Relaxed structures from a DFT study of these cases:
- tetrakis(dimethylamido)hafnium adsorbed on a full inhibitor layer of C6H6 (bound by C6H6 → C6H6*; 2.5 per nm²) on bare Ru(0001)
- the reaction Hf(NMe2)4 → Hf(NMe2)3* + NMe2* (Hf(NMe2)4 = tetrakis(dimethylamido)hafnium) at a full inhibitor layer of C6H6 (bound by C6H6 → C6H6*; 2.5 per nm²) on bare Ru(0001)
- the reaction Hf(NMe2)4 → C8H23HfN4* + H* (by C-H scission; Hf(NMe2)4 = tetrakis(dimethylamido)hafnium) at a full inhibitor layer of C6H6 (bound by C6H6 → C6H6*; 2.5 per nm²) on bare Ru(0001)
- tetrakis(dimethylamido)hafnium adsorbed on a full inhibitor layer of C6H6 (bound by C6H6 → C6H6*; 2.5 per nm²), less one molecule per cell, on bare Ru(0001)
- the reaction Hf(NMe2)4 → Hf(NMe2)3* + NMe2* (Hf(NMe2)4 = tetrakis(dimethylamido)hafnium) at a full inhibitor layer of C6H6 (bound by C6H6 → C6H6*; 2.5 per nm²), less one molecule per cell, on bare Ru(0001)
- the reaction Hf(NMe2)4 → C8H23HfN4* + H* (by C-H scission; Hf(NMe2)4 = tetrakis(dimethylamido)hafnium) at a full inhibitor layer of C6H6 (bound by C6H6 → C6H6*; 2.5 per nm²), less one molecule per cell, on bare Ru(0001)

They can include metastable forms and reference structures, such as a clean host or a free molecule. Learned potentials proposed many of the starting structures, and made any amorphous part.

A slab (C32H48HfN4Ru100), relaxed in r2SCAN+rVV10 with the first 50 atoms held:
185
Lattice="13.485 0 0 -6.7425 11.6784 0 0 0 30" pbc="T T F"
Ru 0 1.557 6
Ru 2.697 1.557 6
Ru 5.394 1.557 6
Ru 8.091 1.557 6
Ru 10.788 1.557 6
Ru -1.349 3.893 6
Ru 1.348 3.893 6
Ru 4.045 3.893 6
Ru 6.742 3.893 6
Ru 9.439 3.893 6
Ru -2.697 6.229 6
Ru 0 6.229 6
Ru 2.697 6.229 6
Ru 5.394 6.229 6
Ru 8.091 6.229 6
Ru -4.046 8.564 6
Ru -1.349 8.564 6
Ru 1.348 8.564 6
Ru 4.045 8.564 6
Ru 6.742 8.564 6
Ru -5.394 10.9 6
Ru -2.697 10.9 6
Ru 0 10.9 6
Ru 2.697 10.9 6
Ru 5.394 10.9 6
Ru 1.348 0.779 8.126
Ru 4.045 0.779 8.126
Ru 6.742 0.779 8.126
Ru 9.439 0.779 8.126
Ru 12.136 0.779 8.126
Ru 0 3.114 8.126
Ru 2.697 3.114 8.126
Ru 5.394 3.114 8.126
Ru 8.091 3.114 8.126
Ru 10.788 3.114 8.126
Ru -1.349 5.45 8.126
Ru 1.348 5.45 8.126
Ru 4.045 5.45 8.126
Ru 6.742 5.45 8.126
Ru 9.439 5.45 8.126
Ru -2.697 7.786 8.126
Ru 0 7.786 8.126
Ru 2.697 7.786 8.126
Ru 5.394 7.786 8.126
Ru 8.091 7.786 8.126
Ru -4.046 10.121 8.126
Ru -1.349 10.121 8.126
Ru 1.348 10.121 8.126
Ru 4.045 10.121 8.126
Ru 6.742 10.121 8.126
Ru 5.391 1.544 10.245
Ru 2.703 1.551 10.225
Ru 10.789 1.567 10.228
Ru -1.349 3.889 10.239
Ru 1.35 3.896 10.248
Ru 9.453 3.895 10.244
Ru 0.012 6.223 10.235
Ru 5.384 6.239 10.246
Ru -4.041 8.561 10.248
Ru -1.359 8.555 10.234
Ru 1.343 8.579 10.233
Ru 4.051 8.567 10.238
Ru 6.734 8.562 10.226
Ru -2.7 10.902 10.238
Ru 2.695 10.897 10.249
Ru -0.002 1.556 10.252
Ru 8.097 1.571 10.262
Ru 4.056 3.883 10.264
Ru 6.743 3.893 10.255
Ru -2.71 6.236 10.253
Ru 2.696 6.211 10.252
Ru 8.076 6.225 10.267
Ru -5.395 10.903 10.251
Ru 0.017 10.907 10.253
Ru 5.4 10.898 10.252
Ru 1.333 0.748 12.269
Ru 6.787 0.77 12.279
Ru 9.445 0.799 12.279
Ru 12.174 0.775 12.27
Ru 0.033 3.058 12.344
Ru 2.716 3.094 12.279
Ru 1.324 5.395 12.346
Ru 4.018 5.419 12.283
Ru -1.378 5.497 12.34
Ru 9.429 5.49 12.281
Ru 2.669 7.735 12.328
Ru -2.729 7.832 12.345
Ru 0.001 7.784 12.255
Ru 8.072 7.778 12.282
Ru -4.101 10.125 12.339
Ru -1.285 10.122 12.335
Ru 1.414 10.126 12.349
Ru 6.731 10.149 12.271
Ru 4.083 10.174 12.347
Ru 4.024 0.74 12.363
Ru 5.402 3.056 12.379
Ru 8.137 3.144 12.38
Ru 10.837 3.113 12.365
Ru 6.696 5.473 12.375
Ru 5.372 7.82 12.361
C -1.989 3.497 14.434
C 0.627 4.955 14.422
C 3.367 7.54 14.428
C 4.69 8.167 14.428
C 2.159 8.291 14.444
C -2.725 8.651 14.417
C 2.148 9.75 14.425
C -1.475 10.841 14.445
C -2.699 11.646 14.432
C 6.352 2.503 14.453
C -0.701 2.807 14.47
C 7.756 2.869 14.495
C 0.544 3.495 14.472
C 5.333 3.498 14.5
C 8.108 4.251 14.454
C 5.712 4.895 14.458
C -1.897 4.959 14.452
C 7.085 5.28 14.496
C -0.655 5.651 14.457
C -3.948 9.448 14.461
C -1.485 9.419 14.451
C 4.671 9.627 14.473
C 3.466 10.383 14.478
C -3.935 10.869 14.469
H 6.094 1.512 14.8
H -0.701 1.766 14.789
H 1.428 2.953 14.803
H 9.093 4.526 14.808
H -2.757 5.521 14.803
H 4.986 5.613 14.817
H 3.295 6.513 14.769
H -0.661 6.677 14.813
H 1.265 7.784 14.796
H -4.856 8.946 14.781
H -0.59 8.918 14.807
H 5.582 10.128 14.794
H -0.557 11.309 14.789
H -4.839 11.38 14.796
H 3.514 11.417 14.815
H 8.455 2.153 14.915
H 4.359 3.247 14.905
H 7.344 6.243 14.92
H 1.432 5.405 15.006
H -2.736 7.729 15
H 1.364 10.235 15.008
H 4.049 0.867 15.052
H 10.712 3.054 15.051
H 5.443 7.685 15.052
H 8.973 6.833 16.1
H 7.112 8.559 16.083
H 3.208 4.921 16.396
H 6.78 4.075 16.881
H 3.086 7.418 17.018
C 8.857 6.804 17.198
C 7.13 8.463 17.181
H 4.213 3.883 17.419
C 3.574 4.77 17.427
H 8.169 3.198 17.525
H 9.128 5.8 17.533
H 6.125 8.718 17.536
N 7.513 7.136 17.609
H -3.89 7.512 17.606
H 7.823 9.23 17.56
H 6.533 2.522 17.686
C 7.117 3.454 17.725
N 4.292 5.917 17.927
H 2.688 4.542 18.041
C 3.444 7.092 18.005
H 3.984 7.933 18.453
H 2.558 6.906 18.632
Hf 6.193 6.006 18.693
N 6.955 4.158 18.98
H 8.457 3.119 20.038
C 7.393 3.387 20.118
H 6.828 2.448 20.213
H 7.814 8.046 20.397
N 6.031 6.949 20.483
H 4.167 6.054 20.866
H 7.257 3.96 21.036
C 6.952 7.91 21.051
H 6.475 8.892 21.195
C 4.863 6.763 21.322
H 4.321 7.709 21.48
H 7.32 7.583 22.035
H 5.135 6.375 22.314

A slab (C32H48HfN4Ru100), relaxed in r2SCAN+rVV10 with the first 50 atoms held:
185
Lattice="13.485 0 0 -6.7425 11.6784 0 0 0 30" pbc="T T F"
Ru 0 1.557 6
Ru 2.697 1.557 6
Ru 5.394 1.557 6
Ru 8.091 1.557 6
Ru 10.788 1.557 6
Ru -1.349 3.893 6
Ru 1.348 3.893 6
Ru 4.045 3.893 6
Ru 6.742 3.893 6
Ru 9.439 3.893 6
Ru -2.697 6.229 6
Ru 0 6.229 6
Ru 2.697 6.229 6
Ru 5.394 6.229 6
Ru 8.091 6.229 6
Ru -4.046 8.564 6
Ru -1.349 8.564 6
Ru 1.348 8.564 6
Ru 4.045 8.564 6
Ru 6.742 8.564 6
Ru -5.394 10.9 6
Ru -2.697 10.9 6
Ru 0 10.9 6
Ru 2.697 10.9 6
Ru 5.394 10.9 6
Ru 1.348 0.779 8.126
Ru 4.045 0.779 8.126
Ru 6.742 0.779 8.126
Ru 9.439 0.779 8.126
Ru 12.136 0.779 8.126
Ru 0 3.114 8.126
Ru 2.697 3.114 8.126
Ru 5.394 3.114 8.126
Ru 8.091 3.114 8.126
Ru 10.788 3.114 8.126
Ru -1.349 5.45 8.126
Ru 1.348 5.45 8.126
Ru 4.045 5.45 8.126
Ru 6.742 5.45 8.126
Ru 9.439 5.45 8.126
Ru -2.697 7.786 8.126
Ru 0 7.786 8.126
Ru 2.697 7.786 8.126
Ru 5.394 7.786 8.126
Ru 8.091 7.786 8.126
Ru -4.046 10.121 8.126
Ru -1.349 10.121 8.126
Ru 1.348 10.121 8.126
Ru 4.045 10.121 8.126
Ru 6.742 10.121 8.126
Ru 5.391 1.545 10.245
Ru 2.702 1.552 10.225
Ru 10.789 1.567 10.228
Ru -1.349 3.888 10.239
Ru 1.349 3.896 10.248
Ru 9.453 3.895 10.244
Ru 0.011 6.222 10.235
Ru 5.384 6.239 10.245
Ru -4.041 8.562 10.248
Ru -1.359 8.555 10.234
Ru 1.344 8.579 10.233
Ru 4.052 8.567 10.237
Ru 6.735 8.562 10.226
Ru -2.701 10.903 10.238
Ru 2.696 10.896 10.249
Ru -0.002 1.556 10.252
Ru 8.097 1.572 10.262
Ru 4.056 3.882 10.264
Ru 6.743 3.893 10.256
Ru -2.709 6.236 10.252
Ru 2.696 6.211 10.25
Ru 8.075 6.225 10.266
Ru -5.395 10.902 10.251
Ru 0.016 10.907 10.253
Ru 5.399 10.898 10.252
Ru 1.333 0.748 12.269
Ru 6.786 0.769 12.278
Ru 9.443 0.799 12.279
Ru 12.174 0.776 12.269
Ru 0.033 3.058 12.343
Ru 2.716 3.096 12.278
Ru 1.324 5.395 12.345
Ru 4.017 5.421 12.281
Ru -1.378 5.497 12.34
Ru 9.429 5.489 12.28
Ru 2.67 7.734 12.328
Ru -2.729 7.832 12.345
Ru 0.001 7.784 12.255
Ru 8.072 7.777 12.282
Ru -4.102 10.125 12.339
Ru -1.285 10.122 12.335
Ru 1.413 10.126 12.348
Ru 6.73 10.148 12.271
Ru 4.084 10.175 12.346
Ru 4.024 0.741 12.362
Ru 5.403 3.057 12.379
Ru 8.136 3.145 12.381
Ru 10.836 3.112 12.363
Ru 6.694 5.472 12.376
Ru 5.372 7.821 12.361
C -1.991 3.493 14.432
C 0.623 4.951 14.42
C 3.367 7.543 14.427
C 4.689 8.172 14.426
C 2.158 8.291 14.443
C -2.727 8.657 14.415
C 2.145 9.75 14.423
C -1.477 10.845 14.445
C -2.7 11.651 14.429
C 6.343 2.506 14.455
C -0.703 2.803 14.469
C 7.749 2.863 14.496
C 0.54 3.492 14.473
C 5.331 3.507 14.498
C 8.111 4.242 14.455
C 5.719 4.902 14.459
C -1.9 4.955 14.451
C 7.094 5.277 14.497
C -0.659 5.647 14.457
C -1.488 9.424 14.452
C -3.95 9.454 14.461
C 4.667 9.631 14.473
C 3.463 10.385 14.478
C -3.937 10.874 14.468
H 6.079 1.517 14.802
H -0.704 1.762 14.786
H 1.425 2.95 14.801
H 9.096 4.511 14.811
H -2.763 5.517 14.797
H 4.999 5.624 14.819
H 3.297 6.514 14.765
H -0.664 6.675 14.81
H 1.263 7.782 14.79
H -0.592 8.921 14.804
H -4.859 8.952 14.779
H 5.578 10.134 14.792
H -0.558 11.314 14.783
H -4.841 11.387 14.792
H 3.509 11.419 14.811
H 8.444 2.141 14.915
H 4.354 3.261 14.901
H 7.359 6.24 14.919
H 4.047 0.875 15.044
H 10.707 3.048 15.043
H 1.432 5.403 14.998
H -2.74 7.732 14.993
H 5.446 7.688 15.044
H 1.358 10.236 15.002
H 8.968 6.861 16.109
H 7.103 8.579 16.068
H 3.198 4.935 16.371
H 6.805 4.096 16.872
H 3.037 7.428 17.014
C 8.841 6.838 17.206
C 7.1 8.483 17.166
H 4.22 3.906 17.385
C 3.567 4.783 17.4
H 6.085 8.726 17.501
H 8.163 3.201 17.556
H 9.118 5.838 17.551
N 7.49 7.16 17.602
H -3.916 7.555 17.617
H 7.777 9.258 17.559
H 6.515 2.544 17.666
C 7.109 3.47 17.724
N 4.27 5.939 17.906
H 2.687 4.538 18.015
C 3.401 7.098 17.998
H 3.927 7.943 18.454
H 2.519 6.889 18.623
Hf 6.169 6.026 18.679
N 6.917 4.174 18.975
H 8.369 3.113 20.081
C 7.306 3.395 20.125
H 6.728 2.462 20.197
H 7.692 8.197 20.358
N 5.998 6.969 20.466
H 4.209 5.937 20.869
H 7.146 3.966 21.04
C 6.857 7.988 21.029
H 6.311 8.929 21.199
C 4.863 6.688 21.324
H 4.257 7.589 21.505
H 7.271 7.677 21.999
H 5.179 6.305 22.305

A slab (C32H48HfN4Ru100), relaxed in r2SCAN+rVV10 with the first 50 atoms held:
185
Lattice="13.485 0 0 -6.7425 11.6784 0 0 0 30" pbc="T T F"
Ru 0 1.557 6
Ru 2.697 1.557 6
Ru 5.394 1.557 6
Ru 8.091 1.557 6
Ru 10.788 1.557 6
Ru -1.349 3.893 6
Ru 1.348 3.893 6
Ru 4.045 3.893 6
Ru 6.742 3.893 6
Ru 9.439 3.893 6
Ru -2.697 6.229 6
Ru 0 6.229 6
Ru 2.697 6.229 6
Ru 5.394 6.229 6
Ru 8.091 6.229 6
Ru -4.046 8.564 6
Ru -1.349 8.564 6
Ru 1.348 8.564 6
Ru 4.045 8.564 6
Ru 6.742 8.564 6
Ru -5.394 10.9 6
Ru -2.697 10.9 6
Ru 0 10.9 6
Ru 2.697 10.9 6
Ru 5.394 10.9 6
Ru 1.348 0.779 8.126
Ru 4.045 0.779 8.126
Ru 6.742 0.779 8.126
Ru 9.439 0.779 8.126
Ru 12.136 0.779 8.126
Ru 0 3.114 8.126
Ru 2.697 3.114 8.126
Ru 5.394 3.114 8.126
Ru 8.091 3.114 8.126
Ru 10.788 3.114 8.126
Ru -1.349 5.45 8.126
Ru 1.348 5.45 8.126
Ru 4.045 5.45 8.126
Ru 6.742 5.45 8.126
Ru 9.439 5.45 8.126
Ru -2.697 7.786 8.126
Ru 0 7.786 8.126
Ru 2.697 7.786 8.126
Ru 5.394 7.786 8.126
Ru 8.091 7.786 8.126
Ru -4.046 10.121 8.126
Ru -1.349 10.121 8.126
Ru 1.348 10.121 8.126
Ru 4.045 10.121 8.126
Ru 6.742 10.121 8.126
Ru 2.691 1.556 10.24
Ru 10.781 1.563 10.247
Ru -1.354 3.892 10.241
Ru 1.353 3.902 10.227
Ru 4.046 3.89 10.244
Ru 6.734 3.893 10.248
Ru 9.442 3.895 10.222
Ru 0.004 6.223 10.24
Ru 2.689 6.231 10.239
Ru 5.392 6.234 10.233
Ru -1.357 8.566 10.243
Ru 6.745 8.566 10.227
Ru -2.696 10.899 10.224
Ru -0.002 1.548 10.26
Ru 5.398 1.546 10.258
Ru 8.093 1.56 10.251
Ru -2.708 6.235 10.258
Ru 8.076 6.232 10.257
Ru -4.04 8.565 10.267
Ru 1.349 8.559 10.252
Ru 4.058 8.567 10.272
Ru -5.391 10.901 10.259
Ru 0.001 10.907 10.251
Ru 2.711 10.908 10.263
Ru 5.387 10.883 10.258
Ru 12.176 0.748 12.269
Ru 1.337 0.762 12.293
Ru 4.049 0.813 12.33
Ru 6.751 0.79 12.323
Ru 0.029 3.06 12.337
Ru 2.699 3.119 12.271
Ru 5.405 3.111 12.292
Ru 8.132 3.114 12.293
Ru -1.39 5.505 12.341
Ru 9.433 5.472 12.275
Ru -2.733 7.781 12.303
Ru 0.036 7.782 12.275
Ru 2.652 7.764 12.275
Ru 8.09 7.779 12.292
Ru -4.077 10.102 12.337
Ru 1.354 10.086 12.268
Ru 6.724 10.141 12.291
Ru 9.49 0.758 12.417
Ru 10.805 3.149 12.356
Ru 1.299 5.436 12.356
Ru 4.004 5.445 12.358
Ru 6.763 5.401 12.352
Ru 5.411 7.793 12.357
Ru -1.294 10.104 12.373
Ru 4.035 10.12 12.395
H 8.09 1.611 13.347
C 9.985 0.243 14.449
C -0.713 2.87 14.437
C -2.007 3.549 14.416
C 5.698 4.611 14.368
C 0.591 5.035 14.421
C 4.091 6.49 14.449
C 6.526 6.939 14.428
C -2.739 9.391 14.403
H 1.5 10.089 14.423
C -1.329 11.421 14.441
C -3.795 11.625 14.399
C 4.233 0.582 14.463
C 0.526 3.573 14.454
C -1.939 5.008 14.462
C 4.331 5.085 14.469
C 6.798 5.527 14.484
C -0.704 5.716 14.465
C 5.185 7.449 14.468
C -1.436 9.994 14.514
C -3.933 10.192 14.469
H 5.896 3.573 14.643
N 3.602 10.487 14.568
H 6.357 0.198 14.743
H 2.081 0.547 14.665
H 10.844 0.872 14.74
H 7.336 7.612 14.715
H -2.828 8.334 14.674
H -0.711 1.835 14.764
H 1.412 3.042 14.8
H -2.831 5.539 14.79
H -0.708 6.751 14.8
H 3.117 6.826 14.79
H 2.529 8.678 14.827
H 4.31 1.57 14.907
H 3.582 4.414 14.878
H 7.742 5.184 14.893
H 5.008 8.41 14.935
H -0.623 9.409 14.93
H -4.832 9.767 14.903
H 10.685 3.091 15.007
H 1.384 5.491 15.019
C 2.411 9.749 14.973
H 9.112 0.507 15.07
H -6.465 11.224 15.6
H 2.128 9.915 16.04
H 0.76 1.182 16.056
H 8.943 2.376 16.25
C 0.325 0.25 16.441
H 6.504 2.276 16.637
Hf 4.197 10.92 16.613
C 8.449 3.174 16.791
H 0.932 11.646 16.802
N 12.497 0.488 16.992
C 7.077 3.116 17.013
H 6.324 7.71 17.03
H 10.254 4.3 17.085
H 6.863 9.393 17.097
H -5.71 11.529 17.186
C 9.185 4.256 17.263
H 3.946 7.184 17.283
H -0.662 2.535 17.364
N 4.791 9.123 17.363
C 6.157 8.677 17.524
C 6.438 4.139 17.705
H 2.831 8.473 17.782
C 1.274 11.544 17.835
C 12.493 1.626 17.89
H 5.366 4.104 17.862
C 3.865 8.123 17.854
N 2.712 11.435 17.9
C 8.547 5.279 17.956
C 7.175 5.218 18.179
H 11.489 1.811 18.276
H 9.119 6.124 18.323
H 0.777 10.661 18.269
H 7.659 0.745 18.385
H 6.416 8.551 18.588
H -0.315 1.474 18.745
H 6.678 6.013 18.721
H 4.057 7.881 18.911
H 4.251 11.279 19.338
C 3.169 11.433 19.283
H 9.684 0.708 19.78
H 2.693 10.629 19.863

A slab (C32H48HfN4Ru100), relaxed in r2SCAN+rVV10 with the first 50 atoms held:
185
Lattice="13.485 0 0 -6.7425 11.6784 0 0 0 30" pbc="T T F"
Ru 0 1.557 6
Ru 2.697 1.557 6
Ru 5.394 1.557 6
Ru 8.091 1.557 6
Ru 10.788 1.557 6
Ru -1.349 3.893 6
Ru 1.348 3.893 6
Ru 4.045 3.893 6
Ru 6.742 3.893 6
Ru 9.439 3.893 6
Ru -2.697 6.229 6
Ru 0 6.229 6
Ru 2.697 6.229 6
Ru 5.394 6.229 6
Ru 8.091 6.229 6
Ru -4.046 8.564 6
Ru -1.349 8.564 6
Ru 1.348 8.564 6
Ru 4.045 8.564 6
Ru 6.742 8.564 6
Ru -5.394 10.9 6
Ru -2.697 10.9 6
Ru 0 10.9 6
Ru 2.697 10.9 6
Ru 5.394 10.9 6
Ru 1.348 0.779 8.126
Ru 4.045 0.779 8.126
Ru 6.742 0.779 8.126
Ru 9.439 0.779 8.126
Ru 12.136 0.779 8.126
Ru 0 3.114 8.126
Ru 2.697 3.114 8.126
Ru 5.394 3.114 8.126
Ru 8.091 3.114 8.126
Ru 10.788 3.114 8.126
Ru -1.349 5.45 8.126
Ru 1.348 5.45 8.126
Ru 4.045 5.45 8.126
Ru 6.742 5.45 8.126
Ru 9.439 5.45 8.126
Ru -2.697 7.786 8.126
Ru 0 7.786 8.126
Ru 2.697 7.786 8.126
Ru 5.394 7.786 8.126
Ru 8.091 7.786 8.126
Ru -4.046 10.121 8.126
Ru -1.349 10.121 8.126
Ru 1.348 10.121 8.126
Ru 4.045 10.121 8.126
Ru 6.742 10.121 8.126
Ru 2.692 1.555 10.236
Ru 10.79 1.558 10.244
Ru -1.347 3.895 10.227
Ru 1.35 3.897 10.244
Ru 4.046 3.884 10.237
Ru 9.444 3.897 10.235
Ru 5.393 6.226 10.225
Ru -1.353 8.563 10.238
Ru 4.046 8.564 10.23
Ru 6.744 8.561 10.234
Ru -2.696 10.897 10.222
Ru 0 10.904 10.247
Ru 0.001 1.558 10.264
Ru 5.401 1.551 10.27
Ru 8.099 1.559 10.283
Ru 6.74 3.897 10.263
Ru -2.696 6.225 10.267
Ru 0.005 6.218 10.258
Ru 2.7 6.225 10.259
Ru 8.089 6.232 10.261
Ru -4.037 8.563 10.263
Ru 1.352 8.565 10.253
Ru -5.39 10.902 10.259
Ru 2.711 10.891 10.267
Ru 5.391 10.883 10.252
Ru 9.437 0.745 12.337
Ru 12.2 0.748 12.27
Ru 1.343 0.782 12.304
Ru 4.034 0.802 12.329
Ru 6.775 0.79 12.317
Ru 2.7 3.113 12.271
Ru 5.371 3.108 12.314
Ru 8.096 3.105 12.312
Ru 10.769 3.11 12.322
Ru 4.021 5.424 12.346
Ru 1.359 5.466 12.311
Ru 6.769 5.454 12.34
Ru 9.437 5.459 12.304
Ru -2.72 7.791 12.305
Ru 0.04 7.795 12.269
Ru 2.662 7.799 12.297
Ru 5.374 7.842 12.346
Ru 8.101 7.769 12.298
Ru 1.352 10.086 12.298
Ru 6.728 10.143 12.281
Ru 0.03 3.098 12.36
Ru -1.341 5.508 12.37
Ru -4.091 10.094 12.36
Ru -1.319 10.107 12.351
Ru 4.024 10.187 12.37
H 6.771 2.343 13.39
H 9.853 0.471 14.206
C 3.721 11.148 14.296
C -1.193 2.647 14.437
C 10.993 3.273 14.443
C -2.552 4.716 14.396
C -0.087 4.853 14.414
C 5.227 4.941 14.448
C 6.703 6.919 14.405
C 4.248 7.213 14.374
C -2.883 9.368 14.407
H 1.546 9.535 14.388
C -1.507 11.421 14.442
C -3.973 11.582 14.397
C 4.049 0.561 14.459
C 0.012 3.413 14.496
C -1.361 5.509 14.511
C 6.558 5.493 14.483
C 4.068 5.777 14.469
C 5.558 7.791 14.467
C -1.582 9.994 14.49
C -4.083 10.153 14.499
H 4.725 11.495 14.578
H 6.172 0.215 14.728
H 1.887 0.494 14.652
H 12.338 1.609 14.746
H 9.983 5.191 14.663
H 0.793 5.44 14.685
H 7.676 7.341 14.675
H 3.411 7.852 14.665
H -2.957 8.314 14.688
H 5.115 3.905 14.758
H 4.102 1.555 14.891
H 10.166 2.731 14.887
H 0.91 2.976 14.921
H 7.352 4.896 14.916
H 3.153 5.398 14.91
H -1.414 6.518 14.905
H 5.671 8.791 14.871
H -0.76 9.425 14.908
H -4.989 9.712 14.902
H 1.19 11.086 15.217
C 1.777 10.159 15.301
N 3.177 10.427 15.404
H 8.288 2.124 15.697
H 0.241 0.75 15.943
H 6.691 10.694 16.056
H 1.409 9.589 16.162
H 5.903 1.894 16.252
C 7.849 2.779 16.444
C 6.756 11.618 16.649
C 6.497 2.654 16.746
H 9.675 3.835 16.861
H 4.593 6.645 16.973
C 8.618 3.745 17.085
H 6.838 7.59 17.281
Hf 4.164 10.37 17.256
H -5.862 11.513 17.319
N 12.267 0.186 17.369
H -1.055 2.291 17.375
H 3.176 7.636 17.353
H 9.09 0.713 17.539
C 5.908 3.509 17.671
C 4.199 7.397 17.671
N 5.025 8.588 17.707
H 4.851 3.417 17.898
C 8.027 4.603 18.007
C 6.398 8.273 18.025
C 12.282 1.451 18.07
H 7.007 9.179 18.063
H 0.894 11.615 18.165
C 6.671 4.488 18.296
C 8.689 0.157 18.396
H 8.623 5.363 18.499
H 11.337 1.607 18.595
N 2.722 10.634 18.633
H 4.131 6.926 18.665
H -0.394 1.493 18.813
H 6.211 5.161 19.009
H 6.48 7.779 19.005
H 8.708 0.844 19.255
H 1.191 9.534 19.583
C 2.232 9.852 19.741
H 2.845 8.959 19.874
H 2.258 10.423 20.68

A slab (C24H24Ru100), relaxed in r2SCAN+rVV10 with the first 50 atoms held:
148
Lattice="13.485 0 0 -6.7425 11.6784 0 0 0 22.5" pbc="T T F"
Ru 0 1.557 6
Ru 2.697 1.557 6
Ru 5.394 1.557 6
Ru 8.091 1.557 6
Ru 10.788 1.557 6
Ru -1.349 3.893 6
Ru 1.348 3.893 6
Ru 4.045 3.893 6
Ru 6.742 3.893 6
Ru 9.439 3.893 6
Ru -2.697 6.229 6
Ru 0 6.229 6
Ru 2.697 6.229 6
Ru 5.394 6.229 6
Ru 8.091 6.229 6
Ru -4.046 8.564 6
Ru -1.349 8.564 6
Ru 1.348 8.564 6
Ru 4.045 8.564 6
Ru 6.742 8.564 6
Ru -5.394 10.9 6
Ru -2.697 10.9 6
Ru 0 10.9 6
Ru 2.697 10.9 6
Ru 5.394 10.9 6
Ru 1.348 0.779 8.126
Ru 4.045 0.779 8.126
Ru 6.742 0.779 8.126
Ru 9.439 0.779 8.126
Ru 12.136 0.779 8.126
Ru 0 3.114 8.126
Ru 2.697 3.114 8.126
Ru 5.394 3.114 8.126
Ru 8.091 3.114 8.126
Ru 10.788 3.114 8.126
Ru -1.349 5.45 8.126
Ru 1.348 5.45 8.126
Ru 4.045 5.45 8.126
Ru 6.742 5.45 8.126
Ru 9.439 5.45 8.126
Ru -2.697 7.786 8.126
Ru 0 7.786 8.126
Ru 2.697 7.786 8.126
Ru 5.394 7.786 8.126
Ru 8.091 7.786 8.126
Ru -4.046 10.121 8.126
Ru -1.349 10.121 8.126
Ru 1.348 10.121 8.126
Ru 4.045 10.121 8.126
Ru 6.742 10.121 8.126
Ru 2.693 1.557 10.24
Ru -1.348 3.893 10.224
Ru 1.35 3.897 10.243
Ru 4.05 3.889 10.243
Ru 9.437 3.895 10.241
Ru 5.392 6.23 10.224
Ru -1.35 8.562 10.243
Ru 6.745 8.563 10.242
Ru -2.695 10.899 10.225
Ru 5.399 1.549 10.266
Ru -0.006 1.557 10.264
Ru 8.094 1.557 10.256
Ru 10.794 1.556 10.253
Ru 6.737 3.891 10.257
Ru -2.695 6.224 10.269
Ru 0.007 6.222 10.258
Ru 2.702 6.231 10.265
Ru 8.091 6.233 10.264
Ru -4.036 8.563 10.267
Ru 1.348 8.567 10.253
Ru 4.044 8.561 10.253
Ru -5.391 10.903 10.259
Ru 0 10.904 10.254
Ru 2.698 10.901 10.26
Ru 5.394 10.898 10.254
Ru 12.148 0.716 12.318
Ru 1.342 0.777 12.304
Ru 4.042 0.815 12.339
Ru 6.797 0.806 12.319
Ru 9.413 0.751 12.299
Ru 0.035 3.094 12.341
Ru 2.695 3.112 12.272
Ru 5.4 3.101 12.306
Ru 8.078 3.071 12.287
Ru 10.754 3.094 12.336
Ru 4.018 5.423 12.342
Ru 6.779 5.43 12.338
Ru 1.36 5.461 12.307
Ru 9.442 5.463 12.305
Ru -2.709 7.773 12.308
Ru 0.047 7.796 12.283
Ru 2.646 7.816 12.316
Ru 5.395 7.823 12.345
Ru 8.111 7.771 12.303
Ru -4.079 10.102 12.345
Ru 1.394 10.106 12.298
Ru 6.713 10.149 12.285
Ru 4.037 10.161 12.298
Ru -1.336 5.489 12.351
Ru -1.308 10.101 12.351
C -1.305 2.483 14.409
C -2.607 4.587 14.409
C -0.139 4.662 14.415
C 5.354 4.794 14.382
C 6.679 6.874 14.425
C 4.21 6.985 14.421
C -2.705 9.442 14.424
C -3.912 11.596 14.405
C -1.438 11.557 14.417
C 4.079 0.635 14.471
C 10.907 3.149 14.469
C -0.075 3.222 14.478
C -1.393 5.356 14.492
C 6.638 5.44 14.474
C 4.131 5.547 14.473
C 5.474 7.66 14.488
C -1.442 10.125 14.495
C -3.949 10.161 14.486
H 6.232 0.394 14.68
H 1.921 0.454 14.685
H 12.206 1.425 14.681
H 5.322 3.737 14.657
H 9.947 5.085 14.691
H 0.757 5.222 14.694
H 7.617 7.359 14.705
H 3.319 7.552 14.697
H -2.727 8.383 14.695
H 4.091 1.628 14.906
H 10.052 2.616 14.868
H 0.803 2.756 14.913
H 7.465 4.888 14.904
H 3.255 5.082 14.911
H -1.42 6.355 14.912
H 5.516 8.664 14.895
H -0.574 9.61 14.889
H -4.825 9.679 14.906
H 8.362 1.765 16.307
H 5.916 1.798 16.653
C 7.894 2.628 16.769
C 6.516 2.648 16.959
H 9.741 3.692 17.047
C 8.666 3.711 17.182
C 5.909 3.753 17.545
H 4.835 3.769 17.689
C 8.057 4.817 17.765
C 6.678 4.84 17.943
H 8.659 5.66 18.085
H 6.204 5.704 18.393
